Relaxed structures: amorphous Si66La17Y17 oxynitride with 32% N

A learned potential made each cell by melting and quenching, and DFT then relaxed it at 0 K.

A cell of the glass, with its volume free (La7N20O43Si26Y7), relaxed in r2SCAN+rVV10:
103
Lattice="11.0805 0 0 0 11.0805 0 0 0 11.0805" pbc="T T T"
O 1.829 5.3 0.058
Si 3.698 2.174 0.204
O 9.115 4.55 0.179
N 7.392 6.876 0.173
N 5.413 8.698 0.267
O 9.733 10.335 0.591
Si 2.194 3.887 0.822
O 3.47 0.777 1.09
O 10.553 1.717 1.093
Si 6.075 7.445 1.14
Y 8.385 0.81 1.205
N 3.831 3.639 1.241
N 4.784 6.307 1.242
La 2.759 8.102 1.243
Si 10.179 8.905 1.158
N 6.795 4.308 1.383
Si 5.08 4.718 1.661
O 0.616 9.041 1.725
Y 8.644 5.993 1.803
N 0.984 3.725 2.017
O 0.924 6.447 2.305
O 7.394 10.225 2.332
Si 0.29 2.188 2.406
N 9.294 8.18 2.44
O 6.782 7.571 2.633
Si 3.12 0.518 2.688
O 1.511 1.136 2.816
O 7.087 1.922 2.773
Si 6.841 3.488 2.932
Si 0.711 5.06 3.015
Si 7.829 8.823 3.021
N 3.699 10.028 2.994
O 5.332 4.137 3.281
O 10.137 5.112 3.39
O 10.165 2.533 3.54
O 4.007 1.5 3.656
O 2.303 7.991 3.776
Y 0.163 8.107 3.762
La 6.06 0.142 4.109
N 7.798 4.17 4.236
Si 9.536 3.866 4.323
O 1.458 4.702 4.397
Si 3.278 9.121 4.385
O 11.022 10.096 4.511
O 7.607 9.068 4.596
La 3.45 3.401 4.782
O 5.825 6.079 5.162
O 2.535 10.323 5.335
N 4.278 8.304 5.528
Si 6.67 4.714 5.565
Si 0.914 10.669 5.636
O 7.573 1.304 5.701
O 10.18 3.976 5.782
O 11.079 7.081 5.877
O 5.532 3.631 6.008
Si 4.459 6.674 5.996
O 3.216 5.642 6.068
N 0.695 1.12 6.227
Y 0.997 5.145 6.514
N 5.667 10.653 6.473
La 6.719 8.509 6.614
O 7.616 5.117 6.829
O 0.825 9.472 6.853
Si 6.816 0.671 7.012
Si 10.899 8.211 7.009
La 9.559 2.015 7.074
O 2.566 2.936 7.082
O 9.329 8.686 7.177
O 5.165 6.787 7.485
Si 1.529 1.693 7.607
La 3.516 9.748 7.624
O 8.245 10.933 7.707
N 6.577 1.795 8.204
Y 4.774 3.254 8.218
O 2.465 0.566 8.374
Si 8.062 5.007 8.416
O 0.295 7.585 8.435
O 9.353 4.019 8.46
Si 8.925 9.7 8.456
N 0.244 2.064 8.713
O 1.252 5.127 8.699
O 8.645 6.501 8.822
O 5.36 9.131 8.832
O 10.395 9.924 9.121
O 3.849 4.845 9.376
N 6.795 4.631 9.489
N 7.834 8.914 9.486
Si 2.473 5.65 9.637
Y 5.228 6.616 9.653
O 3.004 7.168 9.736
Si 0.134 8.547 9.736
Si 6.454 1.534 9.876
Y 10.936 3.827 9.991
Si 6.262 9.505 10.139
N 4.877 2.057 10.156
Si 8.494 7.459 10.15
O 1.465 9.215 10.31
La 0.867 0.493 10.505
O 6.645 11.055 10.466
N 7.727 2.262 10.743
N 2.067 2.592 10.841
N 10.101 7.798 10.833
Si 7.582 3.93 10.89

A cell of the glass, with its volume free (La6N19O41Si25Y7), relaxed in r2SCAN+rVV10:
98
Lattice="10.9014 0 0 0 10.9014 0 0 0 10.9014" pbc="T T T"
La 8.749 1.549 0.126
La 9.647 6.543 0.078
N 6.283 2.642 0.336
O 7.346 5.978 0.293
O 1.188 5.123 0.426
Y 6.848 9.194 0.403
Si 0.223 3.828 0.474
N 1.105 2.355 0.612
Y 3.246 4.527 0.669
O 3.151 8.16 0.949
O 4.803 0.425 0.995
N 10.632 0.166 1.373
Y 1.443 9.473 1.394
Si 6.614 6.152 1.729
O 5.738 7.515 1.775
N 7.921 10.835 1.793
Si 5.835 3.108 1.891
O 10.187 4.026 1.859
N 9.138 8.409 1.863
Si 0.849 1.299 2.036
O 5.716 4.775 1.983
O 4.213 2.659 2.123
Si 9.426 10.114 2.195
N 2.312 0.571 2.348
Si 3.924 0.957 2.373
O 3.103 5.504 2.651
O 7.768 6.301 2.867
Y 3.773 7.634 2.945
O 6.594 2.594 3.21
Si 8.454 7.768 3.313
Si 10.539 3.765 3.419
O 1.875 8.606 3.415
N 0.105 2.111 3.512
Y 7.072 0.303 3.733
N 4.719 0.416 3.812
N 9.995 10.271 3.823
N 0.746 4.999 4.01
Si 2.438 5.109 4.071
N 7.332 8.805 4.097
O 9.708 7.173 4.293
Si 10.076 0.909 4.449
O 9.359 4.406 4.395
O 3.003 3.749 4.731
O 8.614 1.513 4.829
Si 10.284 5.742 4.79
O 3.071 6.378 4.936
N 4.556 8.673 5.025
La 5.325 3.393 5.181
Y 0.813 9.401 5.181
Si 4.055 10.483 5.168
Si 6.323 8.364 5.334
O 2.46 10.881 5.407
O 6.28 6.692 5.524
O 10.802 0.725 5.929
Si 3.509 7.593 5.953
La 1.571 2.341 6.203
O 10.675 5.901 6.338
O 2.269 8.37 6.512
O 6.485 1.83 6.626
N 4.735 10.688 6.702
O 6.79 8.907 6.838
N 3.883 2.452 7.043
Si 5.773 6.261 7.014
Y 8.695 1.509 7.055
O 5.776 4.672 7.121
O 4.295 6.911 7.194
Si 5.138 1.246 7.345
O 9.035 7.702 7.25
O 10.322 3.105 7.431
Si 9.837 6.355 7.659
O 8.939 10.385 7.8
Si 7.679 8.189 8.033
O 6.654 6.85 8.238
N 0.657 9.345 8.213
N 8.821 5.292 8.399
La 3.286 9.922 8.456
Si 10.35 10.399 8.539
Si 3.608 2.529 8.726
Si 9.466 3.765 8.676
O 8.104 2.766 8.787
O 0.131 6.695 8.758
O 2.019 2.054 8.879
N 4.77 1.281 9.111
Si 0.934 8.041 9.233
N 10.559 0.884 9.401
O 2.556 7.739 9.363
La 6.499 4.549 9.473
O 3.936 3.79 9.626
O 8.05 8.494 9.587
O 4.875 8.769 9.958
Si 1.173 1.234 10.108
O 6.876 0.204 10.199
N 9.928 3.808 10.276
O 2.094 10.834 10.392
Si 3.837 7.635 10.47
Si 5.637 1.156 10.627
O 4.366 6.131 10.606
O 0.363 8.243 10.738

A cell of the glass, with its volume free (La7N19O41Si25Y6), relaxed in r2SCAN+rVV10:
98
Lattice="11.0705 0 0 0 11.0705 0 0 0 11.0705" pbc="T T T"
Si 10.99 1.994 0.02
Si 1.805 6.703 0.149
O 7.899 8.282 0.226
N 4.956 4.36 0.39
Y 8.786 4.915 0.441
Si 5.047 0.759 0.482
O 10.128 3.169 0.735
O 5.447 7.71 0.752
La 10.001 9.544 1.034
O 10.94 0.751 1.055
O 5.182 10.335 1.073
O 7.417 3.247 1.215
Si 5.811 3.411 1.533
O 4.988 1.934 1.614
O 2.181 6.541 1.7
O 10.132 6.417 1.758
Y 4.378 6.063 1.92
O 8.276 10.802 1.918
Y 6.751 9.141 2.099
N 7.581 5.964 2.324
La 9.027 1.726 2.497
Si 8.916 6.844 2.796
N 5.546 4.236 3.015
O 8.747 8.433 2.982
Y 0.758 6.061 3.277
Si 6.932 5.036 3.57
O 6.733 1.798 3.706
O 0.522 2.011 3.858
N 2.342 4.297 3.886
O 0.92 7.946 4.047
O 5.993 8.557 4.096
O 9.539 6.325 4.24
N 3.924 6.629 4.229
La 4.485 2.417 4.47
N 8.129 4.027 4.494
O 10.564 10.151 4.503
Si 1.147 3.298 4.605
O 10.903 4.356 4.722
O 6.518 6.089 4.797
Si 5.321 7.327 4.945
Si 7.469 2.427 5.004
Si 3.26 5.271 4.98
Si 9.438 4.965 5.144
Si 0.404 8.941 5.174
N 8.6 1.272 5.464
La 8.305 9.723 5.457
Y 0.436 0.701 5.69
O 4.346 4.427 5.854
O 4.191 0.719 5.978
O 6.352 2.81 6.107
O 10.315 8.181 6.127
N 1.579 9.775 6.061
N 1.614 2.786 6.186
O 2.079 5.537 6.277
N 5.264 7.42 6.658
N 9.375 5.558 6.764
La 6.537 5.021 6.945
N 6.314 10.012 6.923
Si 8.904 1.463 7.129
Si 5.008 10.985 7.097
O 9.323 3.057 7.2
Si 1.689 4.151 7.187
Si 9.484 7.272 7.24
N 9.988 0.208 7.328
N 7.954 7.897 7.262
Si 6.37 8.43 7.592
Si 2.096 9.847 7.628
Si 9.757 4.399 8.024
La 3.423 6.706 8.022
O 3.715 10.241 7.969
O 5.301 1.171 8.233
O 1.326 0.175 8.289
N 0.343 4.347 8.261
O 7.855 1.351 8.38
N 2.737 4.095 8.59
O 10.447 7.292 8.582
La 3.057 1.754 8.705
N 1.87 8.588 8.701
Si 10.725 0.075 8.82
O 5.131 5.443 8.771
Si 6.537 1.768 9.136
O 6.402 3.395 9.275
N 5.83 8.308 9.265
O 8.968 4.659 9.367
Si 0.316 8.395 9.373
Si 1.365 4.148 9.618
O 10.424 1.449 9.658
N 10.554 9.792 9.753
Si 5.755 4.736 10.063
O 6.925 5.921 10.438
Y 4.089 9.209 10.38
O 1.326 2.72 10.494
O 3.198 7.088 10.51
O 3.742 0.553 10.59
O 6.343 1.11 10.6
Si 6.612 7.57 10.601
O 1.176 5.301 10.714
O 0.637 7.807 10.926

A cell of the glass, with its volume free (La6N20O40Si26Y6), relaxed in r2SCAN+rVV10:
98
Lattice="11.0463 0 0 0 11.0463 0 0 0 11.0463" pbc="T T T"
Si 9.964 2.05 0.048
N 4.789 1.254 0.074
N 4.756 7.138 0.055
Si 3.776 2.595 0.259
O 9.142 3.474 0.252
O 0.055 8.334 0.449
N 5.595 9.64 0.506
O 2.175 2.211 0.643
Si 9.954 7.156 0.608
N 2.381 6.254 0.937
Si 1.089 5.18 1.117
Si 4.917 11.001 1.2
O 4.405 3.658 1.281
O 8.615 7.742 1.325
Y 1.315 0.285 1.366
Si 5.138 8.233 1.35
O 10.757 1.884 1.468
O 7.702 5.264 1.504
O 3.323 10.757 1.609
Si 8.35 3.791 1.702
O 7.2 2.688 1.785
N 10.767 6.125 1.781
Y 4.43 5.694 2.184
Si 7.683 6.744 2.274
N 6.168 7.369 2.43
O 3.802 8.335 2.415
N 1.236 4.068 2.507
La 1.57 7.865 2.631
O 5.578 0.272 2.707
Si 11.036 2.863 2.771
N 9.589 3.792 2.91
O 0.882 10.161 3.171
Y 5.563 2.599 3.303
Si 10.071 5.428 3.258
O 3.452 1.873 3.467
O 2.735 6.016 3.721
N 8.691 6.319 3.653
O 9.422 0.235 3.869
N 0.669 1.713 3.851
O 5.369 4.66 3.939
Si 1.696 4.831 3.999
La 3.766 10.479 3.995
Si 10.968 0.084 4.216
Si 2.226 2.145 4.475
N 0.189 5.474 4.559
La 7.502 10.226 4.721
O 9.322 8.701 4.767
O 2.22 3.675 5.02
Si 8.694 7.25 5.076
O 6.194 1.671 5.282
O 5.126 9.388 5.48
O 2.583 1.027 5.607
O 7.18 7.306 5.558
N 0.346 10.55 5.735
Y 5.635 5.866 5.772
Si 11.03 5.654 6.283
O 9.787 6.786 6.3
Si 1.711 11.012 6.545
N 3.938 7.158 6.642
O 2.85 9.773 6.575
Si 4.226 8.806 6.721
Si 6.225 2.195 6.816
O 6.484 3.902 6.877
O 1.417 6.211 6.857
Y 10.149 9.116 6.936
N 8.065 9.871 6.936
O 10.565 4.47 7.227
O 3.599 4.601 7.381
Si 2.925 6.144 7.531
O 7.567 1.556 7.591
N 4.83 1.98 7.788
Si 8.135 0.036 8.046
N 1.558 0.592 8.058
O 6.579 6.237 8.108
O 4.809 9.263 8.191
O 9.814 0.146 8.387
Si 4.144 3.418 8.412
Si 6.676 4.679 8.393
O 0.216 8.517 8.735
La 3.689 0.092 9.084
Si 0.229 0.556 9.079
O 7.932 4.004 9.1
O 2.856 6.339 9.148
O 5.399 4.11 9.275
Y 9.995 4.676 9.287
O 7.162 10.781 9.33
La 6.512 8.41 9.517
N 3.085 2.994 9.69
N 0.058 2.152 9.797
Si 0.823 8.971 10.133
O 9.563 6.541 10.24
La 6.984 1.963 10.283
Si 1.48 3.023 10.327
O 2.396 8.521 10.429
N 0.77 10.642 10.39
Si 3.134 7.014 10.622
N 0.73 4.435 10.728
O 8.903 0.923 10.896

A cell of the glass, with its volume free (La7N20O43Si26Y7), relaxed in r2SCAN+rVV10:
103
Lattice="11.0072 0 0 0 11.0072 0 0 0 11.0072" pbc="T T T"
N 6.268 7.753 0.017
Si 5.938 9.446 0.143
N 10.738 1.051 0.236
O 8.673 6.207 0.272
N 1.589 7.648 0.303
O 7.412 10.168 0.275
Si 2.875 6.677 0.737
O 5.337 4.06 0.792
Si 9.249 4.658 0.849
Si 3.675 3.786 1.092
N 2.746 5.156 1.461
La 10.503 7.579 1.521
O 10.52 5.336 1.65
O 5.313 9.859 1.631
O 3.763 7.769 1.693
O 2.865 10.568 1.848
Si 10.551 1.253 1.926
Si 6.476 3.547 1.94
N 8.049 4.062 1.877
O 6.259 1.972 2.132
Si 3.852 9.352 2.219
O 8.98 1.173 2.44
O 0.008 2.759 2.359
Y 7.157 0.012 2.455
O 3.412 3.021 2.642
N 0.34 0.158 2.961
Y 1.066 4.556 3.085
O 5.633 4.362 3.22
N 9.294 9.157 3.181
O 1.011 6.907 3.329
La 5.211 6.801 3.494
O 6.625 8.806 3.517
Y 2.32 0.977 3.698
O 3.956 9.094 3.792
Y 9.035 2.87 3.935
Si 4.239 3.792 3.899
Si 10.448 10.157 3.939
O 8.154 6.78 3.985
Si 8.088 8.456 4.159
O 10.061 4.78 4.258
O 6.296 0.487 4.465
O 3.483 5.067 4.512
O 1.309 2.7 4.682
O 0.635 9.247 4.721
Si 0.779 7.599 4.759
O 4.528 2.574 4.886
Si 9.23 5.96 4.979
N 7.164 2.992 5.248
O 9.685 10.825 5.242
Si 5.954 1.84 5.319
O 10.347 7.092 5.348
O 3.474 0.336 5.383
Y 5.327 9.678 5.379
O 5.208 7.401 5.65
N 7.855 8.891 5.812
O 1.933 7.484 5.862
Si 0.626 2.222 6.096
N 9.973 2.52 6.208
N 8.351 5.438 6.318
O 1.131 0.738 6.496
Si 7.271 4.106 6.538
Si 8.937 10.033 6.484
N 5.457 1.195 6.886
Si 3.783 0.618 6.962
La 3.422 6.187 7.042
O 5.868 4.823 7.078
Y 6.885 7.112 7.11
Y 1.392 9.559 7.058
O 1.288 3.386 7.166
N 8.203 0.394 7.353
Si 8.95 1.962 7.433
N 3.664 10.015 7.48
N 10.032 9.38 7.634
N 7.869 3.215 7.894
O 6.212 9.839 7.932
Si 6.591 0.447 7.952
O 10.614 6.641 8.036
O 3.122 1.623 8.143
La 10.073 4.566 8.076
Si 2.276 3.027 8.425
N 4.955 7.598 8.423
O 3.36 4.197 8.527
O 1.944 7.787 8.508
Si 9.815 7.932 8.514
Si 4.725 9.295 8.572
O 9.94 1.746 8.823
N 8.216 7.67 8.962
La 5.697 3.344 9.21
O 6.535 1.157 9.387
O 1.346 10.005 9.522
O 1.202 2.709 9.623
O 6.46 5.741 9.696
Si 1.273 8.378 9.846
La 9.248 10.63 9.822
Si 5.225 6.908 9.925
O 10.545 8.356 10.001
Si 10.658 2.412 10.23
N 4.635 9.853 10.157
Si 7.591 6.884 10.292
N 9.82 3.83 10.494
O 3.875 6.306 10.49
La 2.714 0.434 10.636
O 3.451 2.634 10.999

A cell of the glass, with its volume free (La7N20O43Si26Y7), relaxed in r2SCAN+rVV10:
103
Lattice="11.2334 0 0 0 11.2334 0 0 0 11.2334" pbc="T T T"
Y 7.662 3.087 0.064
N 0.139 5.42 0.091
Y 1.886 2.191 0.247
N 1.928 7.197 0.197
Si 0.231 7.143 0.435
N 2.814 4.339 0.827
O 3.76 9.042 0.887
O 6.42 7.58 1.248
O 0.137 1.887 1.343
O 7.218 5.054 1.278
N 9.426 9.537 1.434
O 3.26 1.157 1.576
O 8.935 3.006 1.775
O 11.048 7.454 1.994
O 4.829 5.502 2.15
Si 6.348 6.181 2.083
Si 3.386 4.694 2.34
Si 10.265 2.282 2.394
Si 10.572 9.027 2.631
La 9.307 5.306 2.821
Y 7.526 9.052 2.764
Y 3.194 9.352 2.948
O 2.345 5.748 3.007
Si 3.414 1.652 3.076
N 0.717 9.941 3.127
O 3.377 3.347 3.277
O 10.76 3.571 3.33
O 9.887 1.036 3.383
O 7.034 6.499 3.528
O 5.305 9.619 3.53
N 7.324 11.224 3.491
O 1.834 1.367 3.737
N 9.488 8.451 3.839
N 4.636 1.099 4.037
Si 5.78 11.076 4.214
Si 8.615 0.623 4.341
Si 1.191 11.114 4.255
Si 2.291 6.365 4.503
O 2.665 7.897 4.574
O 2.602 10.53 4.904
La 1.152 3.396 4.966
O 8.709 4.762 5.099
O 0.868 5.885 5.104
O 8.312 2.034 5.169
O 3.589 5.518 5.175
Si 9.321 9.071 5.388
O 0.308 0.327 5.588
N 9.013 10.749 5.63
Si 8.905 3.347 5.949
N 5.885 10.951 5.939
La 6.92 6.361 6.114
O 8.229 8.038 6.056
Y 4.054 1.287 6.287
O 10.471 3.266 6.425
N 10.706 9.049 6.447
O 2.107 2.13 6.597
O 5.036 3.819 6.58
Si 3.851 4.954 6.657
La 2.126 9.128 6.74
Si 10.528 10.781 6.69
La 10.506 6.682 6.754
O 4.78 8.458 7.021
O 2.368 4.582 7.18
Si 5.265 10.068 7.208
N 7.836 3.31 7.31
Y 7.661 0.563 7.579
O 4.535 6.052 7.607
O 9.86 0.712 7.701
O 8.612 5.814 7.716
O 1.589 7.03 7.673
N 3.778 10.753 7.729
Si 6.152 3.32 7.812
Y 0.529 1.907 8.04
O 0.625 10.678 8.008
N 5.497 1.831 8.193
Si 1.731 5.578 8.363
Si 4.966 7.461 8.365
O 6.41 10.144 8.351
Si 8.141 4.546 8.605
O 0.112 5.204 8.58
O 6.537 7.364 8.622
N 6.49 4.427 9.061
Si 3.353 11.013 9.347
N 2.024 0.851 9.633
Si 1.023 10.653 9.629
N 2.624 5.171 9.674
N 2.357 9.598 9.827
Si 5.652 1.485 9.876
O 0.38 3.071 9.932
N 9.116 4.201 9.919
N 4.286 7.692 9.855
Si 10.765 4.451 10.009
O 8.575 9.617 10.044
O 7.253 1.196 10.082
O 4.712 0.145 10.226
La 6.467 9.095 10.453
La 4.854 5.152 10.598
O 10.988 10.622 10.598
O 10.61 8.072 10.668
Si 3.054 8.372 10.826
O 5.336 2.725 10.902
Si 9.822 9.517 11.035
Si 1.917 5.467 11.167
